Relaxed structures from a DFT study of In at the Σ5 (001) twist grain boundary in fcc Cu

They can include metastable forms and reference structures, such as a clean host or a free molecule. Learned potentials proposed many of the starting structures, and made any amorphous part.

A periodic cell (Cu149In), relaxed in r2SCAN with the first 20 atoms held:
150
Lattice="5.6536 5.6536 0 -5.6536 5.6536 0 -2.8221 -0.5261 27.4167" pbc="T T T"
Cu 0.778 2.521 0.184
Cu -0.217 4.824 0.183
Cu -3.695 6.005 0.18
Cu 1.959 6.004 0.18
Cu -1.391 6.999 0.187
Cu 4.263 6.999 0.187
Cu 0.778 8.175 0.184
Cu -0.217 10.479 0.183
Cu -1.39 2.632 25.441
Cu -3.695 3.625 25.447
Cu -5.87 4.803 25.442
Cu -0.216 4.804 25.442
Cu -4.876 7.107 25.445
Cu 0.778 7.106 25.445
Cu -1.39 8.286 25.441
Cu -3.695 9.279 25.447
Cu -2.543 0.307 25.665
Cu -2.543 5.96 25.665
Cu -5.37 3.142 27.379
Cu 0.284 3.142 27.379
Cu -0.875 3.119 1.915
Cu -4.216 4.23 1.913
Cu 1.438 4.229 1.913
Cu -1.99 5.345 1.914
Cu 3.664 5.345 1.914
Cu -3.101 7.656 1.914
Cu 2.552 7.656 1.915
Cu -0.875 8.772 1.915
Cu 0.284 0.847 1.977
Cu 0.283 6.5 1.977
Cu -1.422 1.414 3.712
Cu 0.847 2.553 3.712
Cu -2.546 3.676 3.722
Cu 3.107 3.675 3.722
Cu -0.285 4.798 3.71
Cu -3.668 5.937 3.712
Cu 1.986 5.935 3.712
Cu -1.423 7.068 3.712
Cu 0.846 8.207 3.712
Cu -0.285 10.451 3.711
Cu 0.28 0.848 5.49
Cu -0.848 3.11 5.498
Cu -4.243 4.246 5.499
Cu 1.41 4.243 5.5
Cu -1.978 5.372 5.5
Cu 3.675 5.369 5.499
Cu 0.278 6.502 5.488
Cu -3.113 7.634 5.502
Cu 2.541 7.634 5.495
Cu -0.85 8.764 5.501
Cu -1.417 1.411 7.274
Cu 0.843 2.545 7.282
Cu -2.543 3.675 7.276
Cu -0.284 4.809 7.287
Cu -3.677 5.939 7.282
Cu 1.972 5.941 7.274
Cu -1.413 7.069 7.282
Cu 0.846 8.202 7.274
Cu -2.548 9.332 7.284
Cu -0.284 10.462 7.287
Cu -0.86 3.098 9.064
Cu -4.229 4.235 9.064
Cu 1.407 4.248 9.064
Cu -1.98 5.371 9.063
Cu 3.657 5.383 9.065
Cu -5.379 6.503 9.065
Cu 0.289 6.519 9.065
Cu -3.113 7.635 9.062
Cu 2.541 7.636 9.056
Cu -0.846 8.768 9.064
Cu 0.827 2.538 10.84
Cu -5.941 4.81 10.815
Cu -0.288 4.81 10.814
Cu -3.667 5.925 10.84
Cu -1.4 7.083 10.841
Cu -2.559 9.349 10.84
Cu -1.458 1.409 10.881
Cu -2.538 3.641 10.879
Cu 1.966 5.98 10.88
Cu 0.886 8.211 10.879
Cu -0.764 3.089 12.639
Cu -4.218 4.335 12.637
Cu 3.643 5.286 12.642
Cu 0.192 6.534 12.64
Cu 1.329 4.397 12.657
Cu -1.905 5.224 12.66
Cu -5.528 6.43 12.659
Cu -0.697 8.847 12.659
Cu -3.113 1.988 12.864
In -3.113 7.64 12.87
Cu -5.94 4.821 14.614
Cu -0.284 4.822 14.614
Cu -1.449 2.518 14.82
Cu -3.63 3.661 14.818
Cu 3.063 5.989 14.818
Cu 0.878 7.132 14.816
Cu 2.021 3.719 14.859
Cu -2.587 5.929 14.862
Cu -4.834 7.127 14.859
Cu -1.392 8.174 14.862
Cu -0.852 0.852 16.573
Cu -3.112 1.997 16.625
Cu 0.265 3.159 16.571
Cu -1.964 4.256 16.574
Cu -4.274 5.372 16.571
Cu 1.396 5.392 16.572
Cu -0.832 6.49 16.572
Cu -3.112 7.651 16.614
Cu 0.284 8.797 16.573
Cu -1.95 9.93 16.573
Cu -1.408 2.565 18.367
Cu -3.679 3.698 18.367
Cu 1.977 3.7 18.356
Cu -5.937 4.824 18.373
Cu -0.282 4.824 18.373
Cu -2.546 5.948 18.354
Cu 3.11 5.95 18.366
Cu -4.815 7.088 18.356
Cu 0.84 7.085 18.367
Cu -1.407 8.217 18.355
Cu -0.848 0.869 20.144
Cu -3.112 1.997 20.138
Cu -1.978 4.26 20.143
Cu -4.24 5.391 20.142
Cu 1.413 5.388 20.143
Cu -0.852 6.523 20.142
Cu -3.112 7.651 20.129
Cu -1.978 9.91 20.142
Cu -5.372 3.128 20.153
Cu 0.285 3.128 20.152
Cu -2.546 0.302 21.914
Cu -1.422 2.563 21.924
Cu -3.666 3.694 21.924
Cu -5.937 4.833 21.925
Cu -0.283 4.833 21.925
Cu -2.546 5.957 21.914
Cu -4.803 7.08 21.924
Cu 0.848 7.079 21.924
Cu -1.424 8.216 21.925
Cu -3.666 9.346 21.924
Cu -3.101 1.973 23.717
Cu -5.37 3.129 23.654
Cu 0.284 3.129 23.654
Cu -1.989 4.285 23.716
Cu -4.214 5.4 23.718
Cu 1.439 5.4 23.718
Cu -6.527 6.512 23.715
Cu -0.873 6.511 23.716
Cu -3.101 7.627 23.718
Cu -1.989 9.939 23.717

A periodic cell (Cu149In), relaxed in r2SCAN with the first 20 atoms held:
150
Lattice="5.6536 5.6536 0 -5.6536 5.6536 0 -2.8221 -0.5261 27.4167" pbc="T T T"
Cu 0.778 2.521 0.184
Cu -0.217 4.824 0.183
Cu -3.695 6.005 0.18
Cu 1.959 6.004 0.18
Cu -1.391 6.999 0.187
Cu 4.263 6.999 0.187
Cu 0.778 8.175 0.184
Cu -0.217 10.479 0.183
Cu -1.39 2.632 25.441
Cu -3.695 3.625 25.447
Cu -5.87 4.803 25.442
Cu -0.216 4.804 25.442
Cu -4.876 7.107 25.445
Cu 0.778 7.106 25.445
Cu -1.39 8.286 25.441
Cu -3.695 9.279 25.447
Cu -2.543 0.307 25.665
Cu -2.543 5.96 25.665
Cu -5.37 3.142 27.379
Cu 0.284 3.142 27.379
Cu -0.875 3.118 1.915
Cu -4.216 4.23 1.913
Cu 1.438 4.229 1.913
Cu -1.99 5.345 1.913
Cu 3.664 5.345 1.914
Cu -3.102 7.656 1.915
Cu 2.552 7.656 1.915
Cu -0.875 8.773 1.915
Cu 0.283 0.847 1.977
Cu 0.283 6.501 1.977
Cu -1.423 1.414 3.712
Cu 0.846 2.553 3.711
Cu -2.546 3.675 3.722
Cu 3.107 3.675 3.722
Cu -0.285 4.798 3.71
Cu -3.669 5.936 3.712
Cu 1.985 5.936 3.712
Cu -1.423 7.067 3.711
Cu 0.846 8.207 3.712
Cu -0.285 10.451 3.711
Cu 0.279 0.849 5.488
Cu -0.85 3.112 5.499
Cu -4.243 4.244 5.499
Cu 1.409 4.245 5.499
Cu -1.978 5.371 5.499
Cu 3.674 5.371 5.499
Cu 0.278 6.501 5.488
Cu -3.114 7.634 5.497
Cu 2.54 7.634 5.498
Cu -0.85 8.763 5.499
Cu -1.416 1.415 7.277
Cu 0.843 2.549 7.278
Cu -2.545 3.678 7.28
Cu -0.285 4.81 7.292
Cu -3.679 5.94 7.276
Cu 1.971 5.94 7.278
Cu -1.416 7.065 7.278
Cu 0.843 8.199 7.277
Cu -2.548 9.331 7.279
Cu -0.285 10.463 7.283
Cu -0.851 3.106 9.07
Cu -4.24 4.242 9.059
Cu 1.416 4.245 9.07
Cu -1.991 5.375 9.07
Cu 3.666 5.377 9.059
Cu -5.373 6.511 9.06
Cu 0.278 6.513 9.071
Cu -3.114 7.636 9.053
Cu 2.54 7.636 9.053
Cu -0.854 8.761 9.059
Cu -5.943 4.811 10.805
Cu -0.289 4.811 10.815
Cu -1.434 1.417 10.858
Cu 0.874 2.531 10.858
Cu -2.567 3.65 10.858
Cu -3.683 5.957 10.858
Cu 1.992 5.971 10.858
Cu -1.449 7.09 10.86
Cu 0.86 8.205 10.857
Cu -2.547 9.317 10.856
Cu -0.81 3.093 12.573
Cu -4.281 4.294 12.614
Cu 1.431 4.288 12.571
Cu -2.012 5.335 12.574
Cu 3.701 5.326 12.617
Cu -5.426 6.475 12.617
Cu 0.238 6.533 12.572
Cu -0.804 8.802 12.616
Cu -3.113 1.988 12.82
Cu -3.115 7.642 12.821
Cu -5.94 4.822 14.573
In -0.287 4.822 14.568
Cu -1.495 2.411 14.777
Cu 2.127 3.617 14.775
Cu -3.59 3.721 14.795
Cu 3.02 5.929 14.796
Cu -2.696 6.034 14.778
Cu -4.835 7.171 14.793
Cu 0.921 7.238 14.773
Cu -1.392 8.131 14.799
Cu -0.859 0.827 16.553
Cu -3.113 1.998 16.616
Cu 0.27 3.11 16.591
Cu -1.999 4.27 16.593
Cu -4.282 5.399 16.552
Cu 1.427 5.379 16.591
Cu -0.839 6.538 16.593
Cu -3.113 7.652 16.617
Cu 0.29 8.822 16.552
Cu -1.943 9.903 16.553
Cu -1.416 2.559 18.364
Cu -3.687 3.706 18.365
Cu 1.981 3.692 18.364
Cu -5.937 4.824 18.371
Cu -0.284 4.824 18.366
Cu 3.117 5.942 18.363
Cu -2.551 5.957 18.363
Cu -4.822 7.078 18.365
Cu 0.846 7.092 18.365
Cu -1.401 8.227 18.364
Cu -0.852 0.867 20.148
Cu -3.112 1.998 20.136
Cu -1.98 4.26 20.14
Cu -4.243 5.391 20.148
Cu 1.413 5.388 20.14
Cu -0.85 6.524 20.14
Cu -3.112 7.651 20.136
Cu -1.977 9.911 20.148
Cu -5.37 3.13 20.158
Cu 0.281 3.128 20.15
Cu -2.548 0.303 21.916
Cu -1.423 2.563 21.925
Cu -3.665 3.694 21.926
Cu -5.937 4.833 21.929
Cu -0.283 4.833 21.922
Cu -2.545 5.956 21.914
Cu -4.805 7.081 21.926
Cu 0.848 7.078 21.924
Cu -1.423 8.214 21.927
Cu -3.668 9.347 21.924
Cu -3.101 1.973 23.718
Cu -5.37 3.128 23.655
Cu 0.284 3.13 23.655
Cu -1.989 4.285 23.717
Cu -4.214 5.4 23.718
Cu 1.438 5.4 23.718
Cu -6.527 6.512 23.716
Cu -0.873 6.511 23.716
Cu -3.101 7.627 23.718
Cu -1.99 9.939 23.717

A periodic cell (Cu149In), relaxed in r2SCAN with the first 20 atoms held:
150
Lattice="5.6536 5.6536 0 -5.6536 5.6536 0 -2.8221 -0.5261 27.4167" pbc="T T T"
Cu 0.778 2.521 0.184
Cu -0.217 4.824 0.183
Cu -3.695 6.005 0.18
Cu 1.959 6.004 0.18
Cu -1.391 6.999 0.187
Cu 4.263 6.999 0.187
Cu 0.778 8.175 0.184
Cu -0.217 10.479 0.183
Cu -1.39 2.632 25.441
Cu -3.695 3.625 25.447
Cu -5.87 4.803 25.442
Cu -0.216 4.804 25.442
Cu -4.876 7.107 25.445
Cu 0.778 7.106 25.445
Cu -1.39 8.286 25.441
Cu -3.695 9.279 25.447
Cu -2.543 0.307 25.665
Cu -2.543 5.96 25.665
Cu -5.37 3.142 27.379
Cu 0.284 3.142 27.379
Cu -0.875 3.119 1.915
Cu -4.216 4.231 1.913
Cu 1.438 4.23 1.912
Cu -1.99 5.345 1.913
Cu 3.664 5.346 1.913
Cu -3.101 7.657 1.913
Cu 2.553 7.657 1.915
Cu -0.875 8.773 1.914
Cu 0.284 0.848 1.977
Cu 0.283 6.501 1.976
Cu -1.422 1.415 3.711
Cu 0.848 2.554 3.711
Cu -2.545 3.677 3.721
Cu 3.108 3.676 3.721
Cu -0.284 4.799 3.71
Cu -3.668 5.937 3.711
Cu 1.986 5.937 3.71
Cu -1.422 7.068 3.711
Cu 0.847 8.208 3.71
Cu -0.284 10.453 3.71
Cu 0.281 0.851 5.487
Cu -0.848 3.112 5.497
Cu -4.242 4.246 5.498
Cu 1.412 4.245 5.498
Cu -1.979 5.374 5.499
Cu 3.676 5.372 5.498
Cu 0.28 6.504 5.487
Cu -3.112 7.636 5.497
Cu 2.541 7.635 5.495
Cu -0.849 8.765 5.498
Cu -1.415 1.417 7.274
Cu 0.846 2.548 7.279
Cu -2.546 3.68 7.277
Cu -0.283 4.811 7.282
Cu -3.678 5.944 7.28
Cu 1.977 5.941 7.275
Cu -1.415 7.07 7.28
Cu 0.846 8.201 7.274
Cu -2.546 9.332 7.282
Cu -0.283 10.465 7.283
Cu -0.857 3.111 9.061
Cu -4.238 4.24 9.061
Cu 1.414 4.25 9.062
Cu -1.983 5.374 9.061
Cu 3.668 5.383 9.062
Cu -5.377 6.512 9.063
Cu 0.288 6.513 9.063
Cu -3.111 7.639 9.069
Cu 2.542 7.638 9.055
Cu -0.845 8.765 9.062
Cu 0.841 2.552 10.843
Cu -5.939 4.813 10.817
Cu -0.286 4.813 10.817
Cu -3.677 5.941 10.841
Cu -1.411 7.075 10.843
Cu -2.547 9.339 10.842
Cu -1.438 1.43 10.865
Cu -2.553 3.663 10.864
Cu 1.983 5.964 10.865
Cu 0.869 8.199 10.866
Cu -0.821 3.151 12.589
Cu -4.273 4.282 12.588
Cu 1.407 4.309 12.647
Cu -1.977 5.321 12.648
Cu 3.702 5.348 12.587
Cu -5.436 6.507 12.648
Cu 0.25 6.478 12.589
Cu -3.112 7.642 12.572
Cu -0.788 8.777 12.648
Cu -3.114 1.99 12.818
Cu 0.864 2.552 14.326
Cu -3.676 5.971 14.326
Cu -1.437 7.08 14.326
Cu -2.549 9.318 14.325
Cu -5.94 4.819 14.565
Cu -0.285 4.819 14.566
Cu -1.512 2.588 14.791
Cu -3.707 3.595 14.791
Cu 3.137 6.044 14.789
Cu 0.941 7.052 14.79
In -3.112 7.649 16.35
Cu -0.782 0.923 16.505
Cu -2.04 4.325 16.504
Cu 1.47 5.319 16.506
Cu 0.211 8.72 16.504
Cu -3.112 1.995 16.606
Cu 0.163 3.233 16.566
Cu -4.349 5.269 16.567
Cu -0.732 6.411 16.567
Cu -1.876 10.027 16.566
Cu -2.524 0.315 18.355
Cu -1.429 2.584 18.356
Cu -3.699 3.675 18.356
Cu 1.982 3.717 18.357
Cu -5.938 4.822 18.386
Cu -0.283 4.821 18.387
Cu -2.552 5.926 18.355
Cu -4.836 7.092 18.356
Cu 0.86 7.063 18.357
Cu -1.388 8.21 18.357
Cu -0.853 0.878 20.147
Cu -3.113 1.996 20.142
Cu -1.989 4.255 20.147
Cu -4.244 5.39 20.142
Cu 1.423 5.39 20.147
Cu -0.852 6.519 20.143
Cu -3.113 7.65 20.132
Cu -1.977 9.909 20.142
Cu -5.369 3.117 20.157
Cu 0.284 3.13 20.153
Cu -2.543 0.302 21.918
Cu -1.423 2.564 21.93
Cu -3.669 3.692 21.928
Cu -5.937 4.832 21.922
Cu -0.284 4.831 21.923
Cu -2.548 5.956 21.914
Cu -4.806 7.08 21.925
Cu 0.849 7.075 21.929
Cu -1.423 8.214 21.925
Cu -3.666 9.346 21.925
Cu -3.101 1.972 23.719
Cu -5.372 3.129 23.654
Cu 0.284 3.129 23.655
Cu -1.989 4.286 23.718
Cu -4.216 5.399 23.718
Cu 1.439 5.398 23.719
Cu -6.526 6.51 23.717
Cu -0.873 6.511 23.715
Cu -3.101 7.626 23.717
Cu -1.988 9.938 23.716

A periodic cell (Cu150), relaxed in r2SCAN with the first 20 atoms held:
150
Lattice="5.6536 5.6536 0 -5.6536 5.6536 0 -2.8221 -0.5261 27.4167" pbc="T T T"
Cu 0.778 2.521 0.184
Cu -0.217 4.824 0.183
Cu -3.695 6.005 0.18
Cu 1.959 6.004 0.18
Cu -1.391 6.999 0.187
Cu 4.263 6.999 0.187
Cu 0.778 8.175 0.184
Cu -0.217 10.479 0.183
Cu -1.39 2.632 25.441
Cu -3.695 3.625 25.447
Cu -5.87 4.803 25.442
Cu -0.216 4.804 25.442
Cu -4.876 7.107 25.445
Cu 0.778 7.106 25.445
Cu -1.39 8.286 25.441
Cu -3.695 9.279 25.447
Cu -2.543 0.307 25.665
Cu -2.543 5.96 25.665
Cu -5.37 3.142 27.379
Cu 0.284 3.142 27.379
Cu -0.874 3.119 1.924
Cu -4.217 4.231 1.922
Cu 1.436 4.23 1.922
Cu -1.99 5.346 1.923
Cu 3.664 5.346 1.923
Cu -3.102 7.656 1.924
Cu 2.552 7.656 1.925
Cu -0.874 8.772 1.924
Cu 0.283 0.847 1.986
Cu 0.283 6.501 1.986
Cu -1.422 1.414 3.729
Cu 0.847 2.554 3.729
Cu -2.546 3.676 3.739
Cu 3.107 3.676 3.739
Cu -0.285 4.799 3.729
Cu -3.669 5.936 3.73
Cu 1.984 5.936 3.729
Cu -1.423 7.068 3.729
Cu 0.846 8.207 3.729
Cu -0.285 10.452 3.729
Cu 0.28 0.85 5.515
Cu -0.85 3.111 5.524
Cu -4.244 4.245 5.525
Cu 1.411 4.244 5.526
Cu -1.98 5.373 5.526
Cu 3.674 5.372 5.524
Cu 0.279 6.503 5.514
Cu -3.113 7.635 5.525
Cu 2.54 7.635 5.522
Cu -0.851 8.764 5.526
Cu -1.417 1.416 7.311
Cu 0.843 2.547 7.316
Cu -2.548 3.677 7.313
Cu -0.285 4.81 7.317
Cu -3.68 5.942 7.316
Cu 1.975 5.942 7.311
Cu -1.416 7.069 7.316
Cu 0.844 8.199 7.31
Cu -2.548 9.332 7.317
Cu -0.285 10.464 7.318
Cu -0.86 3.11 9.106
Cu -4.241 4.238 9.106
Cu 1.411 4.25 9.105
Cu -1.986 5.371 9.105
Cu 3.666 5.383 9.107
Cu -5.381 6.509 9.106
Cu 0.286 6.511 9.108
Cu -3.114 7.637 9.109
Cu 2.539 7.637 9.105
Cu -0.846 8.764 9.105
Cu -1.438 1.43 10.923
Cu 0.839 2.553 10.889
Cu -2.558 3.664 10.922
Cu -5.941 4.811 10.872
Cu -0.288 4.812 10.872
Cu -3.682 5.939 10.889
Cu 1.982 5.96 10.923
Cu -1.415 7.071 10.89
Cu 0.863 8.196 10.924
Cu -2.547 9.337 10.888
Cu -0.811 3.158 12.649
Cu -4.286 4.293 12.65
Cu 3.708 5.334 12.648
Cu -3.115 7.64 12.617
Cu 1.415 4.306 12.716
Cu -1.992 5.321 12.718
Cu -5.436 6.517 12.717
Cu 0.234 6.468 12.65
Cu -0.795 8.764 12.718
Cu -3.116 1.988 12.873
Cu 0.906 2.54 14.411
Cu -3.668 6.015 14.412
Cu -1.485 7.09 14.412
Cu -2.565 9.272 14.412
Cu -5.942 4.817 14.624
Cu -0.286 4.818 14.625
Cu -1.484 2.544 14.836
Cu -3.665 3.625 14.836
Cu 3.091 6.014 14.834
Cu 0.908 7.097 14.834
Cu -3.113 7.649 16.372
Cu -0.793 0.869 16.525
Cu -1.988 4.314 16.527
Cu 1.416 5.33 16.527
Cu 0.222 8.773 16.528
Cu -3.113 1.994 16.625
Cu 0.238 3.164 16.595
Cu -4.282 5.344 16.597
Cu -0.807 6.481 16.597
Cu -1.944 9.95 16.595
Cu -1.412 2.564 18.349
Cu -3.679 3.693 18.349
Cu 1.984 3.672 18.318
Cu 3.109 5.95 18.347
Cu -2.555 5.971 18.316
Cu -4.791 7.093 18.317
Cu -1.433 8.207 18.319
Cu -5.939 4.821 18.367
Cu -0.284 4.821 18.366
Cu 0.843 7.083 18.351
Cu -0.845 0.87 20.124
Cu -3.112 1.996 20.122
Cu -5.378 3.124 20.134
Cu 0.288 3.123 20.134
Cu -1.982 4.263 20.124
Cu -4.238 5.394 20.124
Cu 1.415 5.381 20.124
Cu -0.857 6.524 20.124
Cu -3.113 7.65 20.126
Cu -1.983 9.904 20.124
Cu -2.545 0.301 21.9
Cu -1.422 2.563 21.91
Cu -3.668 3.693 21.909
Cu -5.938 4.831 21.908
Cu -0.283 4.831 21.908
Cu -2.546 5.955 21.905
Cu -4.806 7.078 21.916
Cu 0.848 7.076 21.91
Cu -1.423 8.215 21.916
Cu -3.668 9.346 21.916
Cu -5.369 3.129 23.647
Cu 0.282 3.129 23.649
Cu -3.101 1.974 23.709
Cu -1.99 4.283 23.709
Cu -4.216 5.398 23.712
Cu 1.438 5.4 23.711
Cu -6.527 6.511 23.709
Cu -0.872 6.511 23.709
Cu -3.101 7.626 23.713
Cu -1.988 9.939 23.71

A periodic cell (Cu149In), relaxed in r2SCAN with the first 20 atoms held:
150
Lattice="5.6536 5.6536 0 -5.6536 5.6536 0 -2.8221 -0.5261 27.4167" pbc="T T T"
Cu 0.778 2.521 0.184
Cu -0.217 4.824 0.183
Cu -3.695 6.005 0.18
Cu 1.959 6.004 0.18
Cu -1.391 6.999 0.187
Cu 4.263 6.999 0.187
Cu 0.778 8.175 0.184
Cu -0.217 10.479 0.183
Cu -1.39 2.632 25.441
Cu -3.695 3.625 25.447
Cu -5.87 4.803 25.442
Cu -0.216 4.804 25.442
Cu -4.876 7.107 25.445
Cu 0.778 7.106 25.445
Cu -1.39 8.286 25.441
Cu -3.695 9.279 25.447
Cu -2.543 0.307 25.665
Cu -2.543 5.96 25.665
Cu -5.37 3.142 27.379
Cu 0.284 3.142 27.379
Cu -0.875 3.119 1.916
Cu -4.216 4.23 1.913
Cu 1.437 4.23 1.913
Cu -1.99 5.345 1.914
Cu 3.664 5.345 1.915
Cu -3.102 7.656 1.914
Cu 2.552 7.656 1.915
Cu -0.874 8.772 1.916
Cu 0.283 0.847 1.978
Cu 0.282 6.5 1.978
Cu -1.423 1.416 3.711
Cu 0.848 2.553 3.712
Cu -2.546 3.675 3.723
Cu 3.106 3.675 3.722
Cu -0.285 4.798 3.713
Cu -3.666 5.936 3.712
Cu 1.985 5.937 3.713
Cu -1.424 7.067 3.713
Cu 0.847 8.204 3.712
Cu -0.285 10.451 3.71
Cu 0.283 0.848 5.485
Cu -0.848 3.11 5.5
Cu -4.244 4.24 5.496
Cu 1.411 4.246 5.501
Cu -1.98 5.369 5.501
Cu 3.676 5.375 5.497
Cu 0.278 6.502 5.49
Cu -3.113 7.634 5.503
Cu 2.541 7.634 5.503
Cu -0.853 8.764 5.496
Cu -1.404 1.412 7.276
Cu 0.846 2.549 7.281
Cu -2.545 3.675 7.283
Cu -0.285 4.809 7.292
Cu -3.682 5.929 7.276
Cu 1.972 5.943 7.281
Cu -1.419 7.065 7.281
Cu 0.833 8.202 7.276
Cu -2.545 9.341 7.278
Cu -0.284 10.462 7.281
Cu -3.113 7.636 9.041
Cu 2.54 7.635 9.042
Cu -0.845 3.086 9.072
Cu -4.26 4.221 9.073
Cu 1.435 4.25 9.072
Cu -2.009 5.369 9.072
Cu 3.686 5.396 9.072
Cu -5.352 6.49 9.073
Cu 0.273 6.533 9.074
Cu -0.873 8.781 9.072
Cu -5.941 4.811 10.824
Cu -1.358 1.488 10.926
Cu 0.952 2.43 10.864
Cu -2.667 3.572 10.865
Cu -3.609 5.881 10.928
Cu 2.094 6.048 10.865
Cu -1.527 7.192 10.866
Cu 0.785 8.133 10.929
Cu -2.618 9.394 10.925
In -0.288 4.811 11.084
Cu -4.342 4.216 12.643
Cu 3.765 5.408 12.642
Cu -5.345 6.413 12.643
Cu -0.885 8.868 12.642
Cu -3.113 1.988 12.868
Cu -3.115 7.642 12.867
Cu 0.274 3.139 13.105
Cu -1.965 4.254 13.105
Cu 1.387 5.381 13.106
Cu -0.85 6.492 13.106
Cu -5.941 4.819 14.614
Cu -1.422 2.497 14.783
Cu -3.647 3.659 14.844
Cu 2.036 3.683 14.781
Cu -2.608 5.954 14.784
Cu 3.076 5.981 14.842
Cu -4.779 7.11 14.842
Cu 0.848 7.143 14.782
Cu -1.448 8.18 14.843
Cu -0.287 4.818 14.857
Cu -0.844 0.842 16.563
Cu -3.113 1.993 16.61
Cu 0.28 3.12 16.584
Cu -1.985 4.254 16.586
Cu -4.265 5.378 16.563
Cu 1.414 5.386 16.584
Cu -0.85 6.52 16.584
Cu -3.113 7.648 16.609
Cu 0.272 8.798 16.562
Cu -1.962 9.916 16.562
Cu -1.411 2.556 18.362
Cu -3.684 3.693 18.363
Cu 1.979 3.693 18.362
Cu -5.938 4.82 18.368
Cu -0.284 4.82 18.356
Cu -2.55 5.948 18.36
Cu 3.113 5.947 18.361
Cu -4.813 7.077 18.363
Cu 0.841 7.088 18.361
Cu -1.411 8.221 18.362
Cu -0.849 0.866 20.145
Cu -3.113 1.995 20.137
Cu 0.282 3.127 20.149
Cu -1.977 4.256 20.138
Cu -4.242 5.385 20.144
Cu 1.411 5.387 20.138
Cu -0.85 6.519 20.139
Cu -3.112 7.649 20.136
Cu -1.979 9.912 20.143
Cu -5.374 3.126 20.154
Cu -2.547 0.301 21.914
Cu -1.423 2.562 21.924
Cu -3.666 3.692 21.924
Cu -5.937 4.831 21.926
Cu -0.283 4.831 21.923
Cu -2.545 5.954 21.913
Cu -4.805 7.078 21.924
Cu 0.847 7.076 21.924
Cu -1.423 8.214 21.925
Cu -3.668 9.346 21.924
Cu -3.101 1.972 23.717
Cu -5.369 3.127 23.655
Cu 0.284 3.128 23.654
Cu -1.989 4.284 23.716
Cu -4.214 5.399 23.718
Cu 1.439 5.399 23.718
Cu -6.527 6.511 23.716
Cu -0.874 6.51 23.716
Cu -3.101 7.626 23.717
Cu -1.99 9.938 23.716
